Relaxed surfaces of TeScRh (P63mc)

Miller indices refer to the conventional cell with roughly a = 4.3 Å, c = 7.6 Å. A slab's termination, or an adsorbate's site, needn't be the most stable one. Unless it was free, the lattice is the bulk crystal's, which may come from another functional.

A (0001) slab (8 Rh, 8 Sc and 8 Te atoms), relaxed in r2SCAN with the first 10 atoms held:
24
Lattice="4.4103 0 0 0 7.6389 0 0 0 30.3938" pbc="T T F"
Rh 2.205 1.273 11.912
Rh 0 5.093 11.912
Sc 0 2.546 13.102
Sc 2.205 6.366 13.102
Te 0 0 15.197
Te 2.205 3.819 15.197
Rh 0 2.546 15.786
Rh 2.205 6.366 15.786
Sc 2.205 1.273 16.975
Sc 0 5.093 16.975
Te 0 7.2 7.228
Rh 2.205 5.695 8.115
Sc 2.205 0.302 9.146
Te 2.205 3.239 9.218
Sc 0 5.225 9.458
Rh 0 2.669 10.576
Te 0 7.629 11.381
Te 2.205 4.03 18.819
Rh 2.205 1.552 19.58
Rh 0 5.399 19.583
Te 0 0.346 20.109
Sc 0 3.277 20.941
Sc 2.205 6.215 20.907
Te 2.205 4.041 22.735

A (0001) slab (4 Rh, 4 Sc and 4 Te atoms), relaxed in r2SCAN with the first 6 atoms held:
12
Lattice="4.4103 0 0 -2.2052 3.8195 0 0 0 28.2985" pbc="T T F"
Te 0 0 11.323
Rh 2.205 1.273 11.912
Sc 0 2.546 13.102
Te 0 0 15.197
Rh 0 2.546 15.786
Sc 2.205 1.273 16.975
Te 0 0 7.345
Rh 0 2.546 7.925
Sc 2.205 1.273 9.174
Te 0 0 19.024
Rh 2.205 1.273 19.825
Sc 0 2.546 20.649

A (10-12) slab (20 Rh, 20 Sc and 20 Te atoms), relaxed in r2SCAN with the first 20 atoms held:
60
Lattice="8.8207 0 0 0 10.8797 0 0 0 28.4983" pbc="T T F"
Sc 2.205 10.525 11.911
Sc 6.616 10.525 11.911
Rh 2.205 7.891 12.889
Rh 6.616 7.891 12.889
Sc 0 3.298 13.724
Sc 4.41 3.298 13.724
Rh 2.205 1.557 13.796
Rh 6.616 1.557 13.796
Te 0 0.244 14.289
Te 4.41 0.244 14.289
Te 2.205 5.684 14.289
Te 6.616 5.684 14.289
Sc 0 7.844 14.631
Sc 4.41 7.844 14.631
Rh 0 5.209 15.609
Rh 4.41 5.209 15.609
Sc 2.205 0.616 16.444
Sc 6.616 0.616 16.444
Rh 0 9.755 16.516
Rh 4.41 9.755 16.516
Rh 2.207 1.801 7.707
Te 0.234 5.495 8.496
Te 4.175 5.493 8.497
Rh 6.614 6.473 8.454
Rh 2.206 7.384 8.522
Te 6.615 0.23 8.697
Te 2.205 10.262 8.738
Sc 4.794 8.424 8.789
Sc 8.437 8.426 8.788
Sc 0.437 2.128 9.336
Sc 3.975 2.128 9.339
Rh 4.472 10.532 10.216
Rh 8.759 10.533 10.215
Sc 2.204 6.187 10.735
Rh 0.004 4.229 10.847
Sc 6.616 6.001 10.841
Rh 4.406 4.23 10.851
Te 6.615 2.965 11.537
Te 2.205 2.972 11.583
Te 4.418 8.32 11.653
Te 8.813 8.318 11.651
Te 0.003 2.943 16.89
Te 4.414 2.998 16.913
Te 2.205 8.456 16.996
Te 6.616 8.458 16.999
Sc 2.171 5.132 17.491
Sc 6.655 5.132 17.495
Rh 2.226 2.413 18.283
Rh 6.602 2.415 18.285
Rh 2.265 7.079 19.136
Rh 6.557 7.082 19.138
Sc 0.001 8.709 19.101
Sc 4.41 8.722 19.081
Sc 0.004 2.197 19.754
Sc 4.416 2.712 19.842
Te 0 5.637 19.822
Te 4.411 5.674 20.043
Te 2.52 0.449 20.132
Te 6.309 0.448 20.131
Rh 0.004 10.834 20.56

A (11-23) slab (28 Rh, 28 Sc and 28 Te atoms), relaxed in r2SCAN with the first 32 atoms held:
84
Lattice="10.8797 0 0 5.5162 14.3054 0 0 0 26.7046" pbc="T T F"
Te 5.607 2.102 11.326
Te 13.805 9.255 11.326
Sc 11.419 7.001 11.642
Sc 8.737 14.153 11.642
Rh 5.132 4.644 11.708
Rh 13.33 11.796 11.708
Te 0.167 0.063 12.165
Te 8.365 7.215 12.165
Sc 7.767 0.193 12.481
Rh 9.678 4.988 12.547
Sc 5.085 7.345 12.481
Rh 6.997 12.141 12.547
Te 2.925 5.176 13.003
Te 11.123 12.329 13.003
Sc 11.419 2.922 13.319
Sc 8.737 10.074 13.319
Rh 5.132 0.565 13.385
Rh 13.33 7.717 13.385
Te 8.365 3.136 13.841
Te 5.684 10.289 13.841
Rh 9.678 0.909 14.224
Sc 5.085 3.266 14.158
Rh 6.997 8.062 14.224
Sc 13.283 10.419 14.158
Te 2.925 1.097 14.68
Te 11.123 8.25 14.68
Sc 8.737 5.995 14.996
Sc 6.056 13.148 14.996
Rh 2.451 3.638 15.062
Rh 10.649 10.791 15.062
Te 5.684 6.21 15.518
Te 13.881 13.363 15.518
Te 8.34 2.798 7.812
Te 5.757 10.062 7.752
Te 11.207 9.089 8.099
Sc 7.309 12.67 8.359
Te 2.824 1.232 8.542
Rh 7.466 5.334 8.487
Rh 4.828 12.453 8.515
Sc 5.928 1.049 8.7
Sc 13.644 7.709 8.873
Rh 13.63 10.409 8.973
Sc 10.337 0.874 9.195
Rh 11.41 6.687 9.261
Sc 7.613 7.848 9.321
Te 5.226 6.026 9.455
Rh 9.632 13.325 9.463
Te 13.423 13.261 9.471
Rh 5.031 8.676 9.899
Sc 11.345 11.174 10.143
Rh 7.898 1.541 10.161
Sc 3.141 3.813 10.318
Te 10.998 4.282 10.342
Rh 9.704 8.823 10.449
Te 8.397 11.17 10.532
Sc 7.811 4.377 10.638
Sc 5.096 11.419 10.733
Rh 1.349 1.93 10.759
Rh 15.143 11.097 15.946
Sc 10.676 13.388 15.934
Rh 6.947 3.93 15.966
Sc 13.262 6.311 16.024
Te 8.333 11.394 16.111
Te 11.011 4.286 16.347
Sc 8.944 1.911 16.536
Sc 6.158 9.005 16.603
Rh 0.996 1.851 16.748
Rh 10.479 6.898 16.768
Rh 7.967 13.905 16.773
Sc 3.294 2.755 17.347
Rh 12.558 11.289 17.266
Sc 10.517 9.53 17.404
Rh 4.414 7.202 17.51
Rh 12.629 14.131 17.628
Te 6.277 2.318 17.958
Te 14.426 9.602 18.031
Sc 6.138 5.332 18.226
Rh 8.136 9.889 18.176
Sc 14.554 12.549 18.247
Te 8.428 7.258 18.543
Te 0.488 0.035 18.618
Sc 8.299 12.363 18.825
Te 3.334 5.124 18.92
Te 11.13 12.434 19.125

A (10-10) slab (8 Rh, 8 Sc and 8 Te atoms), relaxed in r2SCAN with the first 8 atoms held:
24
Lattice="4.4103 0 0 0 7.7469 0 0 0 28.9047" pbc="T T F"
Te 0 0.128 12.543
Te 0 4.001 12.543
Sc 2.205 1.906 13.816
Rh 2.205 4.59 13.816
Rh 0 0.716 15.089
Sc 0 5.779 15.089
Te 2.205 0.128 16.362
Te 2.205 4.001 16.362
Rh 0 2.847 8.185
Te 2.205 4.856 8.321
Te 2.205 1.285 8.407
Sc 0 7.147 9.188
Rh 0 4.894 9.987
Sc 0 2.208 10.421
Rh 2.205 0.619 10.98
Sc 2.205 5.771 11.369
Sc 0 1.897 17.535
Rh 0 4.492 17.925
Sc 2.205 6.082 18.484
Rh 2.205 1.021 18.918
Sc 2.205 3.273 19.717
Te 0 5.158 20.498
Te 0 0.982 20.584
Rh 2.205 6.72 20.72

A (21-30) slab (16 Rh, 16 Sc and 16 Te atoms), relaxed in r2SCAN with the first 20 atoms held:
48
Lattice="7.7469 0 0 0 11.6686 0 0 0 25.9678" pbc="T T F"
Te 0.128 5.001 10.818
Te 4.001 5.001 10.818
Sc 1.906 2.5 11.3
Rh 4.59 2.5 11.3
Rh 0.716 0 11.781
Sc 5.779 0 11.781
Te 0.128 9.168 12.262
Te 4.001 9.168 12.262
Sc 1.906 6.668 12.743
Rh 4.59 6.668 12.743
Rh 0.716 4.167 13.224
Sc 5.779 4.167 13.224
Te 0.128 1.667 13.706
Te 4.001 1.667 13.706
Sc 1.906 10.835 14.187
Rh 4.59 10.835 14.187
Rh 0.716 8.335 14.668
Sc 5.779 8.335 14.668
Te 0.128 5.834 15.149
Te 4.001 5.834 15.149
Te 7.332 6.656 7.533
Te 4.077 8.526 7.722
Rh 1.488 8.485 7.865
Rh 4.868 5.982 8.568
Sc 2.123 5.973 8.748
Sc 7.043 9.804 8.734
Te 0.891 0.537 9.136
Te 4.705 0.984 9.136
Rh 0.911 3.23 9.124
Sc 6.076 3.543 9.15
Rh 4.845 10.092 9.843
Sc 2.219 9.714 9.958
Rh 0.458 7.576 10.185
Sc 5.642 7.453 10.366
Sc 1.769 3.382 15.601
Rh 4.331 3.259 15.783
Sc 6.092 1.121 16.01
Rh 0.971 0.743 16.125
Sc 2.202 7.293 16.817
Rh 4.785 7.605 16.843
Te 0.831 9.852 16.832
Te 4.764 10.298 16.832
Sc 3.169 1.031 17.234
Sc 5.996 4.862 17.22
Rh 0.995 4.853 17.399
Rh 5.361 2.35 18.103
Te 0.204 2.309 18.246
Te 3.459 4.179 18.434

A (10-13) slab (20 Rh, 20 Sc and 20 Te atoms), relaxed in r2SCAN with the first 20 atoms held:
60
Lattice="8.8207 0 0 2.2052 13.8315 0 0 0 25.5963" pbc="T T F"
Rh 2.205 12.183 10.79
Rh 6.616 12.183 10.79
Te 2.205 9.744 11.729
Te 6.616 9.744 11.729
Sc 4.41 11.795 12.488
Sc 8.821 11.795 12.488
Rh 4.41 2.631 12.573
Rh 8.821 2.631 12.573
Te 2.205 1.246 12.798
Te 6.616 1.246 12.798
Sc 2.205 4.352 12.845
Sc 6.616 4.352 12.845
Rh 4.41 9.019 12.929
Rh 8.821 9.019 12.929
Te 4.41 6.58 13.868
Te 8.821 6.58 13.868
Sc 2.205 8.631 14.628
Sc 6.616 8.631 14.628
Rh 4.41 13.298 14.712
Rh 8.821 13.298 14.712
Te 9.029 3.101 6.72
Te 6.835 7.564 8.154
Te 2.008 7.539 8.27
Rh 4.415 8.526 8.322
Rh 1.311 1.356 8.382
Sc 6.971 3.631 8.645
Rh 8.835 9.383 8.585
Rh 6.697 1.177 8.682
Sc 1.944 3.615 8.89
Sc 2.578 10.402 8.965
Sc 6.292 10.378 8.98
Te 8.825 12.125 9.196
Te 4.426 13.013 9.517
Rh 6.571 5.798 10.147
Sc 4.87 1.095 10.308
Sc 8.579 1.086 10.333
Rh 2.208 5.802 10.312
Te 4.407 4.355 10.547
Sc 8.772 7.826 10.491
Sc 4.447 7.552 10.563
Te 8.777 4.574 10.788
Te 6.619 11.807 14.684
Sc 8.844 1.618 14.992
Sc 4.397 1.014 15.127
Rh 2.222 5.763 15.077
Rh 6.598 5.789 15.08
Te 2.205 12.583 15.885
Te 6.543 3.451 16.226
Te 2.267 3.462 16.298
Sc 4.406 5.646 16.618
Rh 6.615 9.982 16.638
Rh 2.214 10.1 16.608
Sc 8.817 5.57 16.67
Sc 4.716 11.599 16.991
Sc 8.519 11.61 17.005
Rh 4.418 2.413 17.172
Rh 8.797 3.226 17.361
Te 4.333 8.573 17.351
Te 8.9 8.631 17.402
Te 6.611 13.621 18.103

A (20-23) slab (14 Rh, 14 Sc and 14 Te atoms), relaxed in r2SCAN with the first 18 atoms held:
42
Lattice="4.4103 0 0 2.2052 19.2705 0 0 0 25.1027" pbc="T T F"
Sc 2.205 17.775 10.521
Rh 4.41 11.433 10.581
Te 2.205 0.946 10.743
Sc 4.41 3.133 10.777
Rh 4.41 16.061 10.837
Te 2.205 14.831 11.511
Rh 4.41 0.662 12.117
Sc 2.205 7.004 12.056
Te 4.41 9.446 12.279
Sc 2.205 11.632 12.312
Rh 4.41 5.291 12.373
Te 2.205 4.06 13.046
Sc 4.41 15.504 13.592
Rh 2.205 9.162 13.652
Sc 2.205 0.862 13.848
Te 2.205 17.945 13.814
Rh 2.205 13.79 13.908
Te 4.41 12.56 14.582
Te 4.41 1.764 7.402
Te 4.41 16.133 7.398
Rh 2.205 18.153 7.853
Sc 4.41 19.181 8.111
Sc 2.205 4.922 8.457
Rh 2.205 2.7 8.827
Rh 2.205 15.735 8.976
Te 2.205 11.686 9.063
Sc 4.41 13.951 9.313
Sc 4.41 9.224 9.407
Rh 2.205 7.523 9.487
Te 4.41 6.176 9.881
Sc 4.41 4.565 15.115
Rh 4.41 17.595 15.195
Rh 2.205 2.935 15.34
Te 2.205 7.099 15.311
Sc 4.41 9.311 15.551
Te 4.41 1.694 16.432
Rh 4.41 7.024 16.572
Sc 2.205 13.491 16.571
Sc 2.205 17.978 16.708
Rh 4.41 11.815 16.963
Te 4.41 15.98 17.326
Te 2.205 10.628 17.59

A (11-22) slab (24 Rh, 24 Sc and 24 Te atoms), relaxed in r2SCAN with the first 28 atoms held:
72
Lattice="8.9143 0 0 0 15.2778 0 0 0 26.3982" pbc="T T F"
Sc 8.389 5.093 11.283
Sc 3.931 6.366 11.283
Sc 8.389 12.732 11.283
Sc 3.931 14.005 11.283
Te 1.295 0 12.319
Te 5.752 3.819 12.319
Te 1.295 7.639 12.319
Te 5.752 11.458 12.319
Rh 1.807 5.093 12.611
Rh 6.264 6.366 12.611
Rh 1.807 12.732 12.611
Rh 6.264 14.005 12.611
Sc 7.298 1.273 13.199
Sc 2.84 2.546 13.199
Sc 7.298 8.912 13.199
Sc 2.84 10.185 13.199
Te 4.661 0 14.236
Te 0.204 3.819 14.236
Te 4.661 7.639 14.236
Te 0.204 11.458 14.236
Rh 0.716 1.273 14.527
Rh 5.173 2.546 14.527
Rh 0.716 8.912 14.527
Rh 5.173 10.185 14.527
Sc 6.207 5.093 15.115
Sc 1.749 6.366 15.115
Sc 6.207 12.732 15.115
Sc 1.749 14.005 15.115
Sc 1.625 13.09 8.121
Sc 6.082 13.646 8.121
Te 3.529 0.06 8.232
Te 7.98 3.518 8.22
Te 3.523 7.94 8.22
Te 7.986 11.398 8.232
Rh 3.646 5.395 9.03
Rh 8.103 6.064 9.03
Rh 3.993 12.743 9.019
Rh 8.45 13.993 9.019
Sc 5.136 3.475 9.396
Sc 0.679 7.983 9.396
Sc 0.559 1.244 9.583
Sc 5.016 10.214 9.583
Te 6.735 0.093 10.447
Te 2.293 3.75 10.408
Te 6.75 7.708 10.408
Te 2.278 11.366 10.447
Rh 2.921 1.206 10.622
Rh 7.378 10.252 10.622
Rh 7.288 2.599 10.659
Rh 2.831 8.86 10.659
Te 3.523 11.501 16.09
Te 7.98 15.236 16.09
Te 3.651 3.738 16.365
Rh 8.376 5.067 16.41
Rh 3.919 6.391 16.41
Te 8.108 7.72 16.365
Rh 8.815 12.837 16.525
Rh 4.357 13.899 16.525
Rh 2.672 0.874 16.627
Rh 7.13 10.584 16.627
Sc 0.727 2.588 16.922
Sc 5.184 8.87 16.922
Sc 5.58 1.574 16.999
Sc 1.123 9.884 16.999
Sc 5.677 11.955 18.129
Sc 1.22 14.781 18.129
Rh 8.096 1.229 18.294
Rh 3.639 10.229 18.294
Te 7.246 3.724 18.405
Te 2.789 7.735 18.405
Te 8.554 11.526 18.823
Te 4.097 15.211 18.823
